Relaxed crystal structures

Mo2O (I41/amd), relaxed in r2SCAN:
{"group": "I4_1/amd", "origin": 1, "cell": {"a": 4.359, "c": 7.728}, "sites": [["Mo", "8e", 0, 0, 0.2801], ["O", "4a", 0, 0, 0]]}

Mo2As (P4/nmm), relaxed in r2SCAN:
{"group": "P4/nmm", "origin": 1, "cell": {"a": 3.743, "c": 6.736}, "sites": [["Mo", "2a", 0, 0, 0], ["Mo", "2c", 0, 0.5, 0.3304], ["As", "2c", 0, 0.5, 0.707]]}

Mo2C (Pn-3m), relaxed in r2SCAN:
{"group": "Pn-3m", "origin": 1, "cell": {"a": 4.477}, "sites": [["Mo", "4b", 0.25, 0.25, 0.25], ["C", "2a", 0, 0, 0]]}

Mo2P (P-62m), relaxed in r2SCAN:
{"group": "P-62m", "cell": {"a": 6.731, "c": 3.259}, "sites": [["Mo", "3f", 0.2647, 0, 0], ["Mo", "3g", 0.6033, 0, 0.5], ["P", "2c", "1/3", "2/3", 0], ["P", "1b", 0, 0, 0.5]]}

Mo2P (P21/m), relaxed in r2SCAN:
{"group": "P2_1/m", "cell": {"a": 4.714, "b": 3.179, "c": 6.324, "beta": 109.48}, "sites": [["Mo", "2e", 0.1943, 0.25, 0.4316], ["Mo", "2e", 0.1946, 0.25, 0.9173], ["P", "2e", 0.6105, 0.25, 0.7779]]}

Mo2N (Pnnm), no spin, relaxed in r2SCAN:
{"group": "Pnnm", "cell": {"a": 5.188, "b": 4.846, "c": 2.907}, "sites": [["Mo", "4g", 0.3227, 0.2353, 0], ["N", "2a", 0, 0, 0]]}

Mo2Pt (Cmcm), relaxed in r2SCAN:
{"group": "Cmcm", "cell": {"a": 8.647, "b": 4.941, "c": 4.36}, "sites": [["Mo", "8g", 0.3285, 0.3329, 0.25], ["Pt", "4c", 0, 0.3343, 0.25]]}

Mo2F (P-3m1), relaxed in r2SCAN:
{"group": "P-3m1", "cell": {"a": 2.725, "c": 6.174}, "sites": [["Mo", "2d", "1/3", "2/3", 0.3134], ["F", "1a", 0, 0, 0]]}
